Relaxed crystal structures

Ca2CdN (Cmcm), relaxed in r2SCAN:
{"group": "Cmcm", "cell": {"a": 3.49, "b": 20.089, "c": 4.999}, "sites": [["Ca", "4c", 0, 0.1204, 0.25], ["Ca", "4c", 0, 0.2811, 0.25], ["Cd", "4c", 0, 0.464, 0.25], ["N", "4c", 0, 0.6991, 0.25]]}

Ca2ZnN (Cmcm), relaxed in PBEsol:
{"group": "Cmcm", "cell": {"a": 3.501, "b": 18.788, "c": 4.806}, "sites": [["Ca", "4c", 0, 0.111, 0.25], ["Ca", "4c", 0, 0.2832, 0.25], ["Zn", "4c", 0, 0.4712, 0.25], ["N", "4c", 0, 0.6949, 0.25]]}

Sr2GaN (Cmcm), relaxed in r2SCAN:
{"group": "Cmcm", "cell": {"a": 3.728, "b": 20.632, "c": 5.09}, "sites": [["Sr", "4c", 0, 0.1103, 0.25], ["Sr", "4c", 0, 0.2831, 0.25], ["Ga", "4c", 0, 0.4689, 0.25], ["N", "4c", 0, 0.6945, 0.25]]}
